Relaxed structures from a DFT study of the intrinsic stacking fault on (111) in a random zinc-blende Ga0.75Al0.25As alloy

They can include metastable forms and reference structures, such as a clean host or a free molecule. Learned potentials proposed many of the starting structures, and made any amorphous part.

The alloy (18 Al, 72 As and 54 Ga atoms), relaxed in r2SCAN:
144
Lattice="12.0311 -6.9461 0 0 13.8923 0 0 -2.3154 19.6791" pbc="T T T"
Ga 10.029 -5.791 0.405
Ga 4.007 -2.314 0.405
Ga 8.023 -2.315 0.403
Ga 12.028 -2.316 0.406
Ga 1.999 1.155 0.405
Al 6.015 1.156 0.405
Ga 10.031 1.153 0.406
Al 4.009 4.632 0.403
Ga 8.026 4.631 0.404
Ga 2.002 8.109 0.405
Al 6.014 8.109 0.404
Ga 0.001 11.577 0.407
As 10.024 -5.787 2.86
As 4.01 -2.311 2.861
As 8.021 -2.312 2.859
As 2.002 1.159 2.861
As 6.018 1.159 2.86
As 10.026 1.158 2.861
As 0.001 4.631 2.862
As 4.012 4.635 2.859
As 8.02 4.632 2.863
As 2.008 8.105 2.86
As 6.014 8.108 2.859
As -0.001 11.579 2.86
Ga 8.02 -4.627 3.678
Ga 12.026 -4.631 3.678
Ga 2.002 -1.158 3.678
Ga 6.016 -1.158 3.679
Ga 10.027 -1.159 3.677
Ga 4.009 2.313 3.676
Al 8.024 2.316 3.682
Al 2.006 5.79 3.679
Al 6.017 5.794 3.681
Ga 10.027 5.791 3.677
Ga 0.002 9.262 3.675
Ga 4.01 9.268 3.679
As 8.02 -4.632 6.132
As 2.004 -1.161 6.134
As 6.015 -1.16 6.135
As 10.028 -1.161 6.134
As 0 2.313 6.134
As 4.01 2.313 6.134
As 8.022 2.314 6.137
As 2.006 5.786 6.134
As 6.017 5.785 6.136
As 10.023 5.786 6.134
As 0 9.259 6.132
As 4.01 9.262 6.135
Ga 12.027 -6.95 6.949
Al 4.009 -0.002 6.95
Ga 6.017 -3.475 6.951
Ga 10.023 -3.477 6.951
Ga 8.023 -0.005 6.953
Al 2.007 3.471 6.953
Al 6.015 3.47 6.956
Ga 10.03 3.471 6.953
Ga 0.002 6.946 6.952
Ga 4.011 6.949 6.954
Ga 8.02 6.948 6.954
Ga 2.003 10.417 6.951
As 6.013 -3.471 9.407
As 10.028 -3.47 9.406
As 0 0 9.406
As 4.01 -0.001 9.406
As 8.022 0.001 9.409
As 2.005 3.47 9.407
As 6.016 3.472 9.409
As 10.025 3.474 9.408
As 0 6.945 9.407
As 4.012 6.948 9.409
As 8.019 6.945 9.409
As 2.006 10.421 9.407
Ga 10.024 -5.787 10.227
Ga 4.01 -2.314 10.233
Ga 8.016 -2.316 10.229
Ga 2.007 1.153 10.235
Ga 6.012 1.154 10.236
Al 10.03 1.16 10.23
Al 0.005 4.632 10.234
Ga 4.012 4.63 10.234
Al 8.02 4.629 10.235
Ga 2.006 8.106 10.229
Ga 6.014 8.109 10.23
Ga 0.001 11.578 10.23
As 10.026 -5.788 12.695
As 4.009 -2.315 12.699
As 8.019 -2.315 12.697
As 2.006 1.157 12.7
As 6.013 1.157 12.702
As 10.025 1.157 12.697
As 0.001 4.634 12.697
As 4.013 4.631 12.699
As 8.022 4.629 12.699
As 12.029 4.628 12.698
As 2.005 8.104 12.697
As 6.019 8.107 12.698
Ga 6.013 -3.469 13.525
Al 10.026 -3.472 13.519
Ga 0.001 -0.002 13.522
Ga 4.009 -0.003 13.527
Ga 8.019 0 13.527
Al 2.007 3.475 13.523
Ga 6.018 3.472 13.527
Ga 10.024 3.468 13.531
Ga 4.015 6.949 13.522
Al 8.024 6.944 13.522
Ga -0.001 6.952 13.529
Ga 2.006 10.42 13.522
As 12.028 -6.943 15.989
As 6.015 -3.472 15.991
As 10.024 -3.475 15.986
As 4.01 -0.001 15.994
As 8.018 -0.004 15.993
As 12.03 0 15.994
As 2.007 3.474 15.988
As 6.017 3.471 15.993
As 10.025 3.473 15.995
As 4.014 6.945 15.989
As 8.022 6.945 15.99
As 2.007 10.421 15.988
Ga 10.022 -5.787 16.814
Ga 4.01 -2.316 16.812
Ga 8.021 -2.32 16.814
Al 12.029 -2.319 16.807
Ga 2.003 1.158 16.812
Ga 6.017 1.157 16.812
Ga 10.02 1.157 16.812
Ga 4.013 4.629 16.812
Ga 8.02 4.63 16.815
Al 2.007 8.106 16.802
Ga 6.018 8.104 16.812
Al 0.001 11.58 16.804
As 10.026 -5.791 19.267
As 4.008 -2.315 19.267
As 8.021 -2.316 19.269
As 2.004 1.156 19.268
As 6.016 1.157 19.268
As 10.028 1.155 19.267
As 0.002 4.63 19.263
As 4.01 4.633 19.268
As 8.02 4.631 19.269
As 2.004 8.105 19.26
As 6.015 8.107 19.266
As -0.001 11.575 19.262

The alloy (18 Al, 72 As and 54 Ga atoms), relaxed in r2SCAN:
144
Lattice="12.0311 -6.9461 0 0 13.8923 0 2.0052 1.1577 19.6791" pbc="T T T"
Ga 8.023 -2.315 0.403
Ga 12.028 -2.315 0.406
Ga 1.999 1.155 0.404
Al 6.015 1.157 0.405
Ga 10.031 1.154 0.406
Al 4.01 4.632 0.403
Ga 8.026 4.631 0.404
Ga 12.032 4.631 0.407
Ga 2.002 8.11 0.406
Al 6.014 8.109 0.404
Ga 10.029 8.101 0.406
Ga 4.007 11.578 0.404
As 8.02 -2.315 2.859
As 12.03 -2.318 2.862
As 2.001 1.156 2.86
As 6.017 1.156 2.861
As 10.024 1.155 2.861
As 4.01 4.631 2.86
As 8.019 4.629 2.863
As 12.028 4.63 2.861
As 2.006 8.103 2.86
As 6.012 8.105 2.859
As 10.022 8.102 2.86
As 4.008 11.578 2.861
Ga 12.025 -4.634 3.678
Ga 6.015 -1.161 3.679
Ga 10.026 -1.161 3.677
Ga 4.007 2.311 3.676
Al 8.023 2.313 3.682
Ga 12.032 2.314 3.675
Al 2.005 5.787 3.679
Al 6.015 5.792 3.681
Ga 10.026 5.788 3.678
Ga 4.008 9.266 3.679
Ga 8.018 9.263 3.678
Ga 2.001 12.733 3.678
As 12.032 -4.63 6.135
As 6.017 -1.158 6.134
As 10.029 -1.159 6.134
As 4.012 2.316 6.134
As 8.023 2.317 6.137
As 12.033 2.316 6.132
As 2.007 5.789 6.134
As 6.018 5.788 6.136
As 10.025 5.789 6.134
As 4.011 9.265 6.135
As 8.022 9.263 6.133
As 2.006 12.735 6.134
Al 4.011 0.001 6.949
Ga 12.028 6.945 6.95
Ga 10.024 -3.475 6.951
Ga 8.024 -0.004 6.952
Ga 12.034 0.003 6.952
Al 2.008 3.474 6.953
Al 6.016 3.473 6.956
Ga 10.031 3.474 6.953
Ga 4.012 6.951 6.954
Ga 8.022 6.951 6.953
Ga 2.004 10.419 6.95
Ga 6.018 10.419 6.951
As 10.027 -3.472 9.407
As 4.008 -0.002 9.406
As 8.021 0 9.408
As 12.03 -0.002 9.408
As 2.004 3.469 9.407
As 6.016 3.471 9.41
As 10.023 3.474 9.409
As 4.012 6.946 9.409
As 8.019 6.945 9.408
As 12.031 6.946 9.407
As 2.005 10.421 9.406
As 6.012 10.42 9.406
Ga 8.016 -2.317 10.229
Al 12.036 -2.318 10.234
Ga 2.006 1.154 10.235
Ga 6.011 1.153 10.234
Al 10.027 1.16 10.231
Ga 4.009 4.626 10.234
Al 8.019 4.631 10.235
Ga 12.031 4.631 10.23
Ga 2.006 8.107 10.227
Ga 6.018 8.108 10.23
Ga 10.023 8.103 10.228
Ga 4.009 11.577 10.233
As 8.023 -2.313 12.697
As 12.033 -2.314 12.697
As 2.003 1.154 12.7
As 6.014 1.158 12.7
As 10.024 1.159 12.697
As 4.012 4.63 12.699
As 8.02 4.632 12.701
As 12.029 4.629 12.698
As 2.005 8.105 12.696
As 6.021 8.105 12.697
As 10.025 8.103 12.697
As 4.011 11.576 12.699
Al 10.029 -3.474 13.521
Ga 4.011 0 13.523
Ga 8.017 0.003 13.526
Al 12.029 0.002 13.522
Ga 2.009 3.471 13.525
Ga 6.016 3.471 13.529
Ga 10.024 3.474 13.531
Al 4.014 6.949 13.519
Ga 8.024 6.946 13.528
Ga 12.027 6.941 13.524
Ga 2.004 10.422 13.523
Ga 6.02 10.421 13.524
As 10.027 -3.475 15.989
As 4.012 0.002 15.989
As 8.02 0.001 15.992
As 12.031 -0.001 15.988
As 2.004 3.477 15.991
As 6.016 3.473 15.995
As 10.025 3.47 15.996
As 4.013 6.948 15.986
As 8.023 6.946 15.994
As 12.029 6.946 15.99
As 2.003 10.42 15.99
As 6.019 10.418 15.99
Ga 8.024 -2.315 16.812
Ga 12.028 -2.314 16.813
Al 2.006 1.16 16.804
Ga 6.016 1.158 16.812
Ga 10.027 1.153 16.814
Ga 4.009 4.633 16.812
Ga 8.022 4.632 16.813
Ga 12.027 4.631 16.812
Al 2.004 8.102 16.807
Ga 6.018 8.103 16.812
Ga 10.027 8.103 16.815
Al 4.011 11.579 16.801
As 8.021 -2.312 19.266
As 12.032 -2.317 19.267
As 2.004 1.156 19.261
As 6.014 1.159 19.268
As 10.027 1.158 19.269
As 4.01 4.63 19.268
As 8.021 4.631 19.268
As 12.034 4.629 19.267
As 2.008 8.105 19.263
As 6.015 8.107 19.268
As 10.026 8.105 19.269
As 4.009 11.579 19.26

The alloy (18 Al, 72 As and 54 Ga atoms), relaxed in r2SCAN:
144
Lattice="12.0311 -6.9461 0 0 13.8923 0 -2.0052 1.1577 19.6791" pbc="T T T"
Ga 10.028 -5.791 0.405
Ga 4.007 -2.314 0.405
Ga 8.023 -2.315 0.402
Ga 1.999 1.155 0.405
Al 6.015 1.157 0.404
Ga 10.031 1.154 0.406
Ga -0.003 4.631 0.406
Al 4.009 4.632 0.403
Ga 8.026 4.631 0.404
Ga 2.002 8.11 0.406
Al 6.014 8.109 0.405
Ga 0 11.577 0.407
As 4.012 -2.314 2.861
As 8.023 -2.315 2.859
As 2.004 1.156 2.861
As 6.02 1.156 2.86
As 10.028 1.155 2.861
As 0.003 4.628 2.862
As 4.014 4.631 2.86
As 8.022 4.629 2.863
As 2.009 8.102 2.86
As 6.016 8.105 2.86
As 10.026 8.102 2.86
As 0.001 11.575 2.86
Ga 8.021 -4.629 3.678
Ga 6.017 -1.16 3.679
Ga 10.028 -1.161 3.677
Ga -0.004 2.312 3.678
Ga 4.01 2.311 3.677
Al 8.025 2.313 3.682
Al 2.008 5.787 3.68
Al 6.018 5.792 3.681
Ga 10.028 5.789 3.677
Ga 0.003 9.26 3.675
Ga 4.011 9.266 3.679
Ga 2.004 12.732 3.678
As 8.018 -4.629 6.133
As 6.013 -1.158 6.134
As 10.026 -1.158 6.134
As -0.002 2.316 6.135
As 4.009 2.316 6.134
As 8.02 2.317 6.137
As 2.004 5.789 6.134
As 6.015 5.788 6.136
As 10.022 5.789 6.134
As -0.001 9.262 6.132
As 4.008 9.265 6.135
As 2.002 12.735 6.134
Al 4.008 0 6.949
Ga -0.005 13.891 6.95
Ga 6.015 -3.473 6.951
Ga 10.021 -3.475 6.95
Ga 8.021 -0.003 6.952
Al 2.006 3.474 6.953
Al 6.013 3.473 6.957
Ga 10.028 3.473 6.952
Ga 0 6.949 6.953
Ga 4.009 6.951 6.954
Ga 8.019 6.951 6.953
Ga 2.001 10.419 6.951
As 6.013 -3.473 9.407
As 10.03 -3.472 9.406
As 0 0 9.407
As 4.009 -0.002 9.406
As 8.022 0 9.408
As 2.006 3.47 9.408
As 6.016 3.472 9.41
As 10.025 3.474 9.408
As 0.002 6.943 9.408
As 4.013 6.946 9.409
As 8.021 6.945 9.408
As 2.006 10.421 9.407
Ga 10.024 -5.787 10.229
Ga 4.008 -2.314 10.233
Ga 8.02 -2.319 10.226
Ga 2.007 1.155 10.235
Ga 6.011 1.155 10.234
Al 10.031 1.161 10.23
Al 0.005 4.627 10.235
Ga 4.01 4.628 10.236
Al 8.021 4.631 10.234
Ga 2.009 8.106 10.229
Ga 6.017 8.104 10.23
Ga 0.001 11.578 10.23
As 4.012 -2.314 12.699
As 8.022 -2.315 12.694
As 2.004 1.158 12.7
As 6.013 1.157 12.699
As 10.029 1.161 12.695
As 0.001 4.631 12.699
As 4.008 4.63 12.702
As 8.021 4.63 12.699
As 2.008 8.104 12.697
As 6.017 8.103 12.697
As 10.023 8.102 12.697
As 0 11.577 12.698
Al 6.019 -3.474 13.52
Ga 10.027 -3.475 13.524
Ga 0 0.001 13.522
Ga 4.007 0.003 13.525
Al 8.023 0.001 13.518
Ga 2.005 3.471 13.53
Ga 6.014 3.473 13.527
Ga 10.025 3.478 13.53
Al 0.003 6.947 13.524
Ga 4.013 6.947 13.524
Ga 8.019 6.943 13.527
Ga 2.009 10.42 13.523
As 6.016 -3.475 15.989
As 10.023 -3.469 15.991
As 0.001 0.003 15.988
As 4.009 0.001 15.992
As 8.019 -0.001 15.986
As 2.005 3.473 15.996
As 6.013 3.47 15.993
As 10.024 3.474 15.994
As 0.002 6.948 15.989
As 4.012 6.946 15.992
As 8.018 6.947 15.992
As 2.008 10.418 15.99
Al 10.026 -5.786 16.804
Ga 4.013 -2.315 16.811
Ga 8.017 -2.313 16.814
Ga 2.004 1.157 16.812
Ga 6.015 1.153 16.814
Al 10.023 1.155 16.807
Ga -0.002 4.632 16.813
Ga 4.012 4.632 16.812
Ga 8.015 4.631 16.811
Ga 2.008 8.103 16.812
Ga 6.015 8.103 16.815
Al 0.001 11.58 16.802
As 4.01 -2.312 19.266
As 8.021 -2.317 19.267
As 2.003 1.159 19.268
As 6.016 1.158 19.268
As 10.027 1.158 19.263
As -0.002 4.63 19.268
As 4.01 4.631 19.268
As 8.022 4.629 19.267
As 2.005 8.107 19.269
As 6.015 8.105 19.269
As 10.024 8.103 19.262
As -0.001 11.579 19.26

The alloy (18 Al, 72 As and 54 Ga atoms), relaxed in r2SCAN:
144
Lattice="12.0311 -6.9461 0 0 13.8923 0 2.0052 1.1577 19.6793" pbc="T T T"
Ga 8.024 -2.313 0.408
Ga 12.027 -2.318 0.41
Ga 1.999 1.153 0.409
Al 6.016 1.158 0.402
Ga 10.033 1.154 0.411
Al 4.009 4.631 0.402
Ga 8.028 4.632 0.407
Ga 12.032 4.631 0.412
Ga 2.001 8.11 0.412
Al 6.013 8.11 0.402
Ga 10.029 8.1 0.412
Ga 4.006 11.58 0.409
As 8.022 -2.314 2.863
As 12.032 -2.317 2.866
As 2.003 1.157 2.864
As 6.019 1.158 2.859
As 10.027 1.156 2.865
As 4.013 4.633 2.859
As 8.021 4.631 2.866
As 12.03 4.631 2.865
As 2.008 8.103 2.866
As 6.014 8.106 2.859
As 10.024 8.104 2.865
As 4.01 11.58 2.865
Ga 12.026 -4.633 3.682
Ga 6.016 -1.158 3.681
Ga 10.027 -1.161 3.681
Ga 4.01 2.312 3.677
Al 8.024 2.314 3.683
Ga 12.034 2.315 3.68
Al 2.007 5.787 3.682
Al 6.016 5.793 3.682
Ga 10.027 5.789 3.681
Ga 4.01 9.267 3.682
Ga 8.018 9.264 3.681
Ga 2.003 12.733 3.682
As 12.029 -4.632 6.138
As 6.014 -1.16 6.137
As 10.026 -1.161 6.138
As 4.009 2.314 6.135
As 8.02 2.315 6.138
As 12.03 2.314 6.136
As 2.003 5.787 6.137
As 6.015 5.787 6.138
As 10.022 5.787 6.137
As 4.008 9.263 6.137
As 8.018 9.261 6.136
As 2.003 12.733 6.137
Ga 10.021 -3.477 6.955
Al 4.009 0 6.951
Ga 8.021 -0.004 6.955
Ga 12.032 0.001 6.956
Al 2.006 3.471 6.955
Al 6.014 3.471 6.957
Ga 10.028 3.472 6.955
Ga 4.009 6.949 6.957
Ga 8.018 6.949 6.957
Ga 12.026 6.943 6.952
Ga 2.002 10.418 6.954
Ga 6.015 10.418 6.954
As 10.029 -3.471 9.411
As 4.011 -0.001 9.409
As 8.025 0.002 9.411
As 12.033 -0.001 9.413
As 2.008 3.471 9.41
As 6.019 3.473 9.411
As 10.027 3.477 9.411
As 4.012 6.947 9.411
As 8.021 6.948 9.412
As 12.034 6.948 9.409
As 2.008 10.422 9.41
As 6.015 10.421 9.41
Ga 8.018 -2.316 10.225
Al 12.037 -2.318 10.231
Ga 2.008 1.156 10.232
Ga 6.014 1.155 10.231
Al 10.032 1.163 10.227
Ga 4.014 4.628 10.231
Al 8.021 4.633 10.23
Ga 12.034 4.633 10.227
Ga 2.008 8.108 10.227
Ga 6.015 8.107 10.227
Ga 10.027 8.105 10.226
Ga 4.011 11.579 10.23
As 8.021 -2.316 12.684
As 12.028 -2.314 12.684
As 2.006 1.157 12.685
As 6.018 1.157 12.685
As 10.026 1.158 12.683
As 4.01 4.631 12.685
As 8.022 4.633 12.685
As 12.029 4.632 12.683
As 2.002 8.101 12.684
As 6.016 8.102 12.683
As 10.022 8.104 12.684
As 4.01 11.576 12.684
Ga 12.029 -4.634 13.507
Ga 6.016 -1.156 13.506
Al 10.024 -1.156 13.511
Ga 4.015 2.315 13.505
Ga 8.022 2.318 13.512
Ga 12.029 2.32 13.508
Al 2.003 5.783 13.512
Ga 6.015 5.786 13.509
Ga 10.027 5.789 13.51
Ga 4.009 9.259 13.503
Al 8.017 9.263 13.509
Ga 2.003 12.733 13.506
As 12.029 -4.631 15.975
As 6.017 -1.156 15.973
As 10.026 -1.156 15.976
As 4.012 2.313 15.973
As 8.023 2.317 15.977
As 12.032 2.315 15.975
As 2.003 5.784 15.975
As 6.015 5.788 15.976
As 10.026 5.792 15.977
As 4.011 9.259 15.972
As 8.02 9.264 15.975
As 2.004 12.732 15.973
Ga 8.022 -2.31 16.807
Ga 12.027 -2.317 16.806
Al 2.004 1.156 16.795
Ga 6.018 1.159 16.799
Ga 10.028 1.159 16.804
Ga 4.011 4.626 16.804
Ga 8.023 4.633 16.8
Ga 12.028 4.63 16.802
Al 2.008 8.099 16.798
Ga 6.017 8.105 16.803
Ga 10.025 8.106 16.805
Al 4.012 11.574 16.793
As 8.02 -2.308 19.27
As 12.03 -2.319 19.271
As 2.004 1.155 19.264
As 6.014 1.159 19.266
As 10.03 1.159 19.27
As 4.008 4.627 19.269
As 8.023 4.633 19.267
As 12.034 4.628 19.269
As 2.008 8.102 19.265
As 6.011 8.107 19.269
As 10.027 8.106 19.27
As 4.009 11.578 19.262

The alloy (18 Al, 72 As and 54 Ga atoms), relaxed in r2SCAN:
144
Lattice="12.0311 -6.9461 0 0 13.8923 0 -2.0052 1.1577 19.6792" pbc="T T T"
Ga 4.006 -2.313 0.408
Ga 8.022 -2.313 0.408
Ga 1.998 1.153 0.41
Al 6.016 1.156 0.403
Ga 10.032 1.154 0.41
Ga -0.005 4.629 0.411
Al 4.008 4.632 0.402
Ga 8.027 4.632 0.408
Ga 2.001 8.11 0.413
Al 6.012 8.111 0.402
Ga 10.027 8.1 0.412
Ga 0 11.577 0.413
As 4.01 -2.312 2.864
As 8.02 -2.314 2.864
As 2.002 1.156 2.865
As 6.018 1.158 2.859
As 10.026 1.156 2.864
As 0 4.629 2.867
As 4.012 4.633 2.859
As 8.02 4.631 2.866
As 2.007 8.103 2.866
As 6.013 8.107 2.858
As 10.023 8.103 2.865
As -0.002 11.576 2.866
Ga 8.018 -4.628 3.681
Ga 6.016 -1.158 3.682
Ga 10.027 -1.16 3.681
Ga -0.005 2.312 3.682
Ga 4.01 2.312 3.677
Al 8.024 2.314 3.683
Al 2.007 5.787 3.683
Al 6.016 5.794 3.682
Ga 10.027 5.789 3.681
Ga 0.002 9.26 3.68
Ga 4.01 9.267 3.682
Ga 2.003 12.733 3.682
As 8.021 -4.631 6.136
As 2.006 -1.159 6.137
As 6.017 -1.16 6.137
As 10.03 -1.161 6.138
As 0.002 2.315 6.138
As 4.013 2.314 6.135
As 8.024 2.315 6.138
As 2.007 5.787 6.137
As 6.018 5.787 6.138
As 10.025 5.787 6.137
As 0.002 9.26 6.136
As 4.012 9.263 6.137
Ga 6.017 -3.474 6.954
Ga 10.024 -3.477 6.954
Al 4.011 0 6.952
Ga 8.024 -0.004 6.955
Al 2.009 3.472 6.956
Al 6.017 3.472 6.957
Ga 10.031 3.472 6.955
Ga 0.003 6.947 6.956
Ga 4.012 6.949 6.957
Ga 8.021 6.949 6.957
Ga 2.004 10.418 6.953
Ga -0.003 13.889 6.952
As 6.011 -3.472 9.41
As 10.026 -3.471 9.41
As -0.001 0.002 9.409
As 4.008 -0.001 9.409
As 8.021 0.002 9.411
As 2.004 3.471 9.411
As 6.015 3.473 9.411
As 10.024 3.477 9.411
As -0.001 6.945 9.413
As 4.009 6.947 9.411
As 8.018 6.948 9.412
As 2.005 10.423 9.409
Ga 10.024 -5.787 10.226
Ga 4.009 -2.314 10.23
Ga 8.015 -2.316 10.225
Ga 2.005 1.156 10.232
Ga 6.011 1.155 10.231
Al 10.029 1.163 10.228
Al 0.003 4.628 10.231
Ga 4.011 4.628 10.231
Al 8.019 4.633 10.229
Ga 2.005 8.109 10.226
Ga 6.012 8.106 10.228
Ga 0 11.579 10.227
As 10.024 -5.787 12.684
As 4.011 -2.317 12.685
As 8.021 -2.315 12.683
As 2.008 1.156 12.685
As 6.018 1.157 12.685
As 10.027 1.157 12.683
As -0.001 4.632 12.685
As 4.01 4.63 12.686
As 8.022 4.633 12.684
As 2.006 8.101 12.683
As 6.015 8.102 12.684
As 0.001 11.579 12.683
Al 8.016 -4.628 13.508
Ga 2.008 -1.157 13.507
Ga 6.015 -1.158 13.506
Al 10.024 -1.158 13.512
Ga 0.003 2.312 13.508
Ga 4.014 2.314 13.507
Ga 8.021 2.319 13.511
Al 2.005 5.785 13.511
Ga 6.015 5.786 13.509
Ga 10.027 5.788 13.508
Ga 0.003 9.264 13.506
Ga 4.008 9.26 13.506
As 8.017 -4.629 15.973
As 2.006 -1.156 15.973
As 6.018 -1.156 15.974
As 10.024 -1.163 15.976
As 0 2.313 15.975
As 4.012 2.316 15.974
As 8.022 2.315 15.976
As 2.006 5.787 15.976
As 6.014 5.79 15.976
As 10.026 5.788 15.974
As 0.002 9.26 15.973
As 4.01 9.263 15.975
Ga 4.013 -2.31 16.799
Ga 8.018 -2.317 16.808
Ga 2.008 1.159 16.799
Ga 6.017 1.159 16.801
Al 10.029 1.153 16.798
Ga 0 4.626 16.806
Ga 4.012 4.631 16.804
Ga 8.017 4.631 16.8
Ga 2.007 8.104 16.803
Ga 6.014 8.105 16.804
Al 10.021 8.104 16.798
Al 0.001 11.576 16.795
As 4.01 -2.308 19.265
As 8.018 -2.318 19.272
As 2.003 1.159 19.266
As 6.019 1.158 19.268
As 10.029 1.156 19.265
As -0.003 4.627 19.27
As 4.013 4.632 19.269
As 8.023 4.628 19.268
As 2.001 8.108 19.269
As 6.015 8.106 19.269
As 10.023 8.101 19.265
As -0.002 11.578 19.263

The alloy (18 Al, 72 As and 54 Ga atoms), relaxed in r2SCAN:
144
Lattice="12.0311 -6.9461 0 0 13.8923 0 0 -2.3154 19.6791" pbc="T T T"
Ga 10.028 -5.792 0.411
Ga 4.006 -2.314 0.409
Ga 8.023 -2.315 0.408
Ga 12.027 -2.32 0.411
Ga 1.999 1.153 0.409
Al 6.015 1.157 0.404
Ga 10.033 1.153 0.411
Al 4.009 4.63 0.401
Ga 8.027 4.632 0.407
Ga 2.001 8.109 0.412
Al 6.013 8.11 0.402
Ga 0.001 11.577 0.414
As 10.023 -5.789 2.865
As 4.01 -2.313 2.865
As 8.021 -2.315 2.864
As 2.002 1.156 2.864
As 6.018 1.157 2.86
As 10.027 1.155 2.865
As 0.001 4.628 2.867
As 4.012 4.631 2.859
As 8.02 4.63 2.865
As 2.008 8.102 2.865
As 6.014 8.106 2.858
As -0.001 11.576 2.866
Ga 8.018 -4.629 3.682
Ga 12.026 -4.634 3.682
Ga 2.003 -1.159 3.682
Ga 6.016 -1.158 3.682
Ga 10.027 -1.161 3.681
Ga 4.01 2.312 3.678
Al 8.024 2.314 3.683
Al 2.007 5.787 3.682
Al 6.016 5.793 3.682
Ga 10.026 5.789 3.681
Ga 0.003 9.261 3.68
Ga 4.01 9.266 3.681
As 8.02 -4.628 6.136
As 2.005 -1.156 6.137
As 6.016 -1.157 6.137
As 10.028 -1.157 6.138
As 0 2.318 6.139
As 4.011 2.317 6.135
As 8.022 2.318 6.138
As 2.005 5.79 6.137
As 6.017 5.79 6.137
As 10.023 5.79 6.137
As 0 9.263 6.136
As 4.01 9.266 6.137
Ga 12.027 -6.947 6.952
Ga 6.016 -3.472 6.954
Ga 10.022 -3.475 6.955
Al 4.01 0.002 6.952
Ga 8.023 -0.002 6.955
Al 2.007 3.474 6.955
Al 6.015 3.474 6.957
Ga 10.03 3.475 6.955
Ga 0.002 6.949 6.957
Ga 4.011 6.951 6.956
Ga 8.02 6.951 6.957
Ga 2.003 10.42 6.953
As 6.013 -3.475 9.41
As 10.027 -3.473 9.411
As 0.001 -0.001 9.409
As 4.01 -0.003 9.409
As 8.023 -0.001 9.411
As 2.006 3.468 9.41
As 6.017 3.469 9.411
As 10.025 3.474 9.411
As 0.001 6.942 9.413
As 4.011 6.944 9.411
As 8.02 6.945 9.412
As 2.006 10.42 9.409
Ga 10.026 -5.789 10.226
Ga 4.01 -2.316 10.23
Ga 8.016 -2.318 10.225
Ga 2.007 1.154 10.232
Ga 6.013 1.152 10.232
Al 10.03 1.161 10.227
Al 0.004 4.626 10.232
Ga 4.012 4.626 10.231
Al 8.02 4.63 10.229
Ga 2.007 8.106 10.227
Ga 6.013 8.104 10.228
Ga 0.001 11.577 10.227
As 10.023 -5.787 12.683
As 4.011 -2.315 12.684
As 8.02 -2.314 12.683
As 12.028 -2.314 12.685
As 2.007 1.157 12.685
As 6.018 1.157 12.686
As 10.026 1.159 12.683
As 4.011 4.631 12.685
As 8.022 4.633 12.684
As 2.004 8.103 12.683
As 6.016 8.103 12.684
As 0 11.58 12.683
Al 8.018 -4.628 13.508
Ga 2.007 -1.157 13.507
Ga 6.014 -1.157 13.507
Al 10.022 -1.155 13.512
Ga 0 2.309 13.508
Ga 4.014 2.315 13.507
Ga 8.022 2.319 13.512
Al 2.005 5.785 13.511
Ga 6.015 5.787 13.509
Ga 10.025 5.791 13.509
Ga -0.001 9.266 13.506
Ga 4.01 9.262 13.505
As 8.022 -4.628 15.974
As 12.03 -4.634 15.975
As 2.006 -1.16 15.973
As 6.018 -1.158 15.975
As 10.024 -1.159 15.976
As 4.011 2.315 15.975
As 8.02 2.318 15.977
As 2.007 5.786 15.974
As 6.015 5.792 15.976
As 10.025 5.791 15.974
As -0.001 9.261 15.973
As 4.01 9.263 15.972
Ga 10.023 -5.789 16.803
Ga 4.013 -2.314 16.799
Ga 8.021 -2.316 16.809
Ga 2.005 1.154 16.8
Ga 6.018 1.158 16.801
Ga 10.023 1.158 16.803
Al 0.001 4.629 16.8
Ga 4.013 4.629 16.804
Ga 8.021 4.634 16.8
Al 12.029 4.63 16.796
Al 2.006 8.101 16.795
Ga 6.017 8.111 16.802
As 10.025 -5.792 19.269
As 4.008 -2.314 19.266
As 8.024 -2.315 19.272
As 2.003 1.154 19.267
As 6.018 1.159 19.267
As 10.029 1.155 19.27
As 0.002 4.627 19.266
As 4.007 4.633 19.27
As 8.021 4.633 19.267
As 12.029 4.628 19.265
As 2.003 8.105 19.263
As 6.015 8.11 19.267
